Relaxed structures from a DFT study of the aqueous equilibrium [Ce(C2H4NO2)(H2O)7]²⁺ ⇌ [Ce(C2H4NO2)(OH)(H2O)5]⁺ + H2O + H⁺; ligand, in any protonation state: glycinate

They can include metastable forms and fragments. Learned potentials proposed many of the starting structures.

A dissolved species (2 C, 1 Ce, 14 H, 1 N and 7 O atoms, charge +2, doublet), relaxed in B3LYP-D4 in a continuum of water:
25
pbc="F F F"
Ce 1.304 -0.721 0.563
N -3.117 1.568 -1.262
C -2.943 0.187 -0.743
C -1.513 -0.065 -0.288
O -1.254 -1.204 0.191
O -0.655 0.85 -0.407
H -4.085 1.723 -1.578
H -2.909 2.275 -0.543
H -3.207 -0.519 -1.542
H -3.634 0.041 0.097
O 0.224 -0.961 2.897
O 1.112 -2.556 -1.239
O 1.903 1.577 1.536
O 3.074 -1.654 1.425
O 2.52 0.359 -1.454
H 1.906 -2.779 -1.75
H 3.765 -2.15 1.878
H -0.651 -0.561 3.026
H 3.209 1.003 -1.225
H 1.525 2.358 1.1
H -2.495 1.757 -2.06
H 2.844 1.782 1.661
H 1.927 0.83 -2.062
H 0.407 -2.435 -1.896
H 0.744 -0.704 3.675

A dissolved species (2 C, 1 Ce, 16 H, 1 N and 8 O atoms, charge +2, doublet), relaxed in B3LYP-D4 in a continuum of water:
28
pbc="F F F"
Ce -1.151 -1.024 -0.748
N 2.372 2.512 0.764
C 2.217 1.467 1.808
C 1.219 0.392 1.394
O 0.66 0.506 0.269
O 1.025 -0.536 2.222
H 3.042 3.235 1.061
H 2.713 2.115 -0.123
H 3.2 1.011 1.99
H 1.878 1.95 2.734
O -2.678 -2.54 -1.122
O 0.367 -2.671 0.569
O -1.727 -0.994 1.824
O 0.773 -1.709 -2.341
O -1.609 0.137 -3.027
O -2.716 0.999 -0.256
H -2.518 1.514 0.542
H -2.298 -0.271 2.125
H 1.121 -3.024 0.072
H 0.771 -1.302 -3.223
H -3.326 -3.252 -1.154
H -2.528 0.398 -3.198
H 0.75 -2.067 1.249
H 1.478 2.98 0.56
H -1.078 0.922 -3.235
H 1.674 -1.584 -2.002
H -2.787 1.65 -0.972
H -0.843 -0.814 2.215

A dissolved species (2 C, 1 Ce, 12 H, 1 N and 6 O atoms, charge +2, doublet), relaxed in B3LYP-D4 in a continuum of water:
22
pbc="F F F"
Ce 1.374 -0.579 1.034
N -2.449 1.178 -2.143
C -1.018 1.571 -2.089
C -0.283 0.843 -0.977
O 0.96 1.058 -0.865
O -0.912 0.058 -0.221
H -2.56 0.171 -2.326
H -2.942 1.686 -2.89
H -0.555 1.337 -3.056
H -0.959 2.655 -1.924
O 0.046 -1.938 2.767
O 3.532 -0.565 1.202
O 1.159 -2.391 -0.76
O 0.791 1.474 2.467
H -2.934 1.38 -1.257
H -0.917 -1.816 2.773
H 0.184 -2.899 2.799
H 4.495 -0.539 1.24
H 0.273 -2.74 -0.951
H 1.744 -3.165 -0.725
H 1.12 1.506 3.38
H -0.148 1.713 2.523

A dissolved species (2 C, 1 Ce, 14 H, 1 N and 7 O atoms, charge +2, doublet), relaxed in B3LYP-D4 in a continuum of water:
25
pbc="F F F"
Ce 1.288 -0.716 0.591
N -3.103 1.582 -1.306
C -2.95 0.215 -0.747
C -1.526 -0.044 -0.277
O -1.292 -1.16 0.263
O -0.647 0.843 -0.448
H -2.456 1.746 -2.09
H -4.06 1.733 -1.653
H -3.216 -0.511 -1.528
H -3.649 0.1 0.091
O 0.285 -0.964 2.961
O 1.048 -2.568 -1.188
O 1.938 1.561 1.594
O 3.093 -1.716 1.299
O 2.453 0.362 -1.453
H 1.834 -2.79 -1.713
H 3.818 -2.265 1.619
H -0.588 -0.566 3.111
H 3.299 0.806 -1.281
H 1.408 2.317 1.294
H -2.912 2.306 -0.599
H 2.862 1.843 1.497
H 1.909 1.021 -1.913
H 0.33 -2.457 -1.832
H 0.832 -0.676 3.709

A dissolved species (2 C, 1 Ce, 16 H, 1 N and 8 O atoms, charge +2, doublet), relaxed in B3LYP-D4 in a continuum of water:
28
pbc="F F F"
Ce 0.45 0.841 0.531
N -1.805 -1.91 -1.657
C -1.237 -2.884 -0.721
C -0.751 -2.248 0.575
O -0.093 -2.94 1.382
O -1.02 -1.011 0.768
H -2.71 -1.577 -1.317
H -1.989 -2.367 -2.553
H -0.366 -3.368 -1.189
H -1.939 -3.693 -0.449
O 2.504 -0.272 -0.531
O 0.423 2.423 2.543
O -1.822 2.004 0.427
O -0.215 0.252 -1.822
O 1.42 -0.758 2.316
O 1.49 2.905 -0.603
H 1.268 2.587 2.993
H 1.056 3.763 -0.467
H 2.752 0.003 -1.428
H -0.842 -0.563 -1.82
H -2.456 1.616 -0.198
H 2.376 -0.923 2.31
H -1.835 2.958 0.248
H 3.331 -0.276 -0.022
H 0.001 3.293 2.457
H 0.992 -1.634 2.158
H -0.637 0.929 -2.371
H 1.654 2.849 -1.559

A dissolved species (2 C, 1 Ce, 16 H, 1 N and 8 O atoms, charge +2, doublet), relaxed in B3LYP-D4 in a continuum of water:
28
pbc="F F F"
Ce -1.039 0.107 0.45
N 2.937 -2.347 -1.96
C 2.971 -0.965 -1.419
C 1.647 -0.58 -0.776
O 1.544 0.577 -0.295
O 0.71 -1.427 -0.752
H 3.836 -2.597 -2.394
H 2.743 -3.04 -1.223
H 3.2 -0.275 -2.242
H 3.777 -0.903 -0.675
O -1.191 0.636 -2.108
O 0.535 -0.694 2.364
O -0.319 2.534 1.179
O -2.186 0.59 2.762
O -3.189 1.505 -0.078
O -2.311 -1.671 0.498
H 0.188 -0.495 3.248
H -3.783 1.583 0.685
H -0.344 0.806 -2.55
H -2.871 -2.453 0.549
H -2.045 1.484 3.113
H -0.979 3.243 1.144
H -1.759 1.385 -2.349
H 1.426 -0.311 2.346
H -3.147 0.457 2.784
H 0.467 2.893 0.738
H 2.205 -2.457 -2.676
H -3.024 2.419 -0.361

A dissolved species (2 C, 1 Ce, 14 H, 1 N and 7 O atoms, charge +2, doublet), relaxed in B3LYP-D4 in a continuum of water:
25
pbc="F F F"
Ce 0.107 -0.403 -0.595
N -0.491 1.746 0.82
C -1.267 1.405 2.018
C -2.095 0.134 1.823
O -3 -0.129 2.631
O -1.772 -0.617 0.829
H -1.049 2.329 0.192
H 0.33 2.302 1.07
H -0.573 1.199 2.848
H -1.932 2.218 2.348
O 1.279 -0.7 1.681
O -0.364 1.36 -2.378
O -1.314 -1.713 -2.285
O 1.171 -2.733 -0.612
O 2.412 0.702 -0.779
H 0.751 -1.137 2.368
H 2.129 -1.169 1.671
H 0.063 2.231 -2.348
H -0.341 1.086 -3.309
H -1.779 -2.49 -1.934
H -0.887 -2.018 -3.102
H 1.31 -3.182 -1.462
H 1.985 -2.877 -0.103
H 2.516 1.413 -1.432
H 2.81 1.042 0.039

A dissolved species (2 C, 1 Ce, 16 H, 1 N and 8 O atoms, charge +2, doublet), relaxed in B3LYP-D4 in a continuum of water:
28
pbc="F F F"
Ce 0.473 0.596 0.527
N -2.083 -1.701 -1.423
C -1.601 -2.925 -0.779
C -0.766 -2.689 0.48
O -0.35 -3.685 1.096
O -0.541 -1.479 0.844
H -2.759 -1.224 -0.822
H -2.585 -1.945 -2.279
H -0.959 -3.472 -1.487
H -2.417 -3.613 -0.496
O 2.701 -0.233 -0.432
O 0.106 2.386 2.336
O -1.83 1.662 0.136
O -0.05 -0.062 -1.818
O 1.945 -0.023 2.557
O 1.462 2.682 -0.627
H 0.876 2.669 2.856
H 0.904 3.476 -0.653
H 2.847 -0.129 -1.385
H -0.876 -0.685 -1.742
H -2.241 1.539 -0.734
H 2.576 0.638 2.884
H -1.957 2.599 0.356
H 3.524 0.054 -0.006
H -0.365 3.202 2.105
H 2.45 -0.849 2.487
H -0.278 0.637 -2.449
H 1.794 2.571 -1.532

A dissolved species (2 C, 1 Ce, 16 H, 1 N and 8 O atoms, charge +2, doublet), relaxed in B3LYP-D4 in a continuum of water:
28
pbc="F F F"
Ce 0.122 0.264 -0.445
N -1.33 -0.309 1.705
C -1.446 -1.756 1.914
C -1.388 -2.53 0.595
O -0.912 -1.902 -0.419
O -1.765 -3.714 0.572
H -2.249 0.095 1.511
H -0.99 0.15 2.551
H -0.588 -2.101 2.515
H -2.358 -2.045 2.46
O -2.171 1.444 -0.763
O -0.456 0.421 -2.966
O 2.085 1.771 -1.232
O 1.735 -0.41 1.448
O 0.106 2.374 1.066
O 1.803 -1.264 -1.683
H 0.217 0.051 -3.56
H 1.751 -2.202 -1.439
H 1.546 -1.248 1.902
H 0.785 2.396 1.76
H 2.716 1.4 -1.868
H -2.322 2.249 -0.243
H -2.451 1.663 -1.666
H 0.195 3.219 0.597
H -0.674 1.292 -3.335
H 2.628 2.193 -0.547
H 2.668 -0.469 1.187
H 2.744 -1.033 -1.616

A dissolved species (2 C, 1 Ce, 18 H, 1 N and 9 O atoms, charge +2, doublet), relaxed in B3LYP-D4 in a continuum of water:
31
pbc="F F F"
Ce -0.428 0.569 -0.361
N 2.728 -3.28 1.578
C 2.088 -3.074 0.292
C 1.242 -1.817 0.124
O 0.671 -1.622 -0.996
O 1.111 -0.987 1.068
H 3.348 -2.499 1.8
H 2.032 -3.319 2.324
H 2.847 -3.05 -0.508
H 1.432 -3.929 0.054
O -2.21 -0.747 -1.737
O -1.83 -0.91 1.274
O 2.059 1.285 -0.643
O -0.004 1.77 1.894
O -0.242 3.146 -0.84
O -2.739 1.732 -0.021
O -0.147 0.995 -2.902
H 2.192 2.246 -0.641
H -3.469 1.188 0.315
H -2.569 -0.485 1.738
H 0.324 1.178 2.59
H -2.92 -0.196 -2.102
H 0.687 1.424 -3.151
H -0.187 3.678 -0.03
H -2.661 -1.396 -1.172
H -1.001 3.506 -1.326
H -1.27 -1.289 1.97
H -2.739 2.531 0.529
H 2.636 0.943 0.058
H -0.777 2.212 2.28
H -0.202 0.2 -3.456

A dissolved species (2 C, 1 Ce, 14 H, 1 N and 7 O atoms, charge +2, doublet), relaxed in B3LYP-D4 in a continuum of water:
25
pbc="F F F"
Ce 0.615 -0.953 -0.652
N -2.012 1.77 2.966
C -2.563 1.074 1.775
C -1.476 0.361 0.988
O -0.279 0.424 1.383
O -1.824 -0.267 -0.048
H -2.757 2.251 3.488
H -1.553 1.113 3.612
H -3.056 1.817 1.135
H -3.315 0.348 2.112
O 2.679 -0.893 0.896
O -0.737 -0.96 -2.869
O 2.432 -1.292 -2.472
O 0.471 -3.101 -0.319
O 1.3 1.477 -1.398
H 0.465 -4.059 -0.217
H -0.219 -0.876 -3.685
H 2.945 -2.114 -2.411
H 3.169 -0.056 0.931
H 0.93 2.191 -0.855
H -1.31 2.476 2.703
H -1.434 -0.288 -2.937
H 3.353 -1.578 0.757
H 1.089 1.721 -2.313
H 3.09 -0.586 -2.572

A dissolved species (2 C, 1 Ce, 16 H, 1 N and 8 O atoms, charge +2, doublet), relaxed in B3LYP-D4 in a continuum of water:
28
pbc="F F F"
Ce 0.233 0.188 -0.362
N -1.132 -0.521 1.811
C -2.051 -1.631 1.538
C -1.546 -2.53 0.408
O -0.626 -2.044 -0.346
O -2.059 -3.651 0.252
H -1.628 0.256 2.251
H -0.416 -0.814 2.48
H -2.258 -2.252 2.424
H -3.016 -1.221 1.198
O -2.168 1.175 -0.541
O -0.432 0.438 -2.845
O 2.049 1.844 -1.253
O 2.047 -0.239 1.426
O 0.206 2.271 1.19
O 1.94 -1.205 -1.719
H 0.286 0.271 -3.476
H 1.954 -2.155 -1.519
H 2.072 -1.132 1.807
H 0.213 3.133 0.746
H 2.647 1.536 -1.953
H -2.515 1.652 0.229
H -2.359 1.744 -1.303
H 0.94 2.305 1.825
H -0.825 1.282 -3.12
H 2.62 2.279 -0.6
H 2.956 -0.061 1.135
H 2.867 -0.92 -1.687

A dissolved species (2 C, 1 Ce, 20 H, 1 N and 10 O atoms, charge +2, doublet), relaxed in B3LYP-D4 in a continuum of water:
34
pbc="F F F"
Ce 0.253 -0.223 0.729
N -1.381 1.469 -2.794
C -1.198 0.174 -3.459
C -0.393 -0.796 -2.599
O 0.391 -0.297 -1.729
O -0.543 -2.029 -2.775
H -0.507 1.999 -2.793
H -2.06 2.03 -3.311
H -0.682 0.252 -4.435
H -2.183 -0.275 -3.652
O 2.124 0.709 2.356
O -0.761 1.662 2.302
O 1.097 2.111 -0.1
O 2.641 -0.956 -0.04
O -1.885 0.739 -0.254
O -0.406 -2.602 -0.095
O -1.681 -1.165 2.226
O 1.146 -2.051 2.417
H 2.064 1.667 2.502
H 2.093 0.32 3.244
H -0.404 2.534 2.071
H -0.533 1.539 3.237
H 1.987 2.368 0.191
H 1.139 2.106 -1.07
H 3.345 -0.503 0.45
H 2.796 -0.748 -0.974
H -2.304 1.432 0.276
H -1.762 1.117 -1.195
H -1.28 -2.888 0.213
H -0.458 -2.584 -1.083
H -2.294 -0.483 2.545
H -1.366 -1.615 3.026
H 0.889 -2.93 2.096
H 2.114 -2.081 2.477
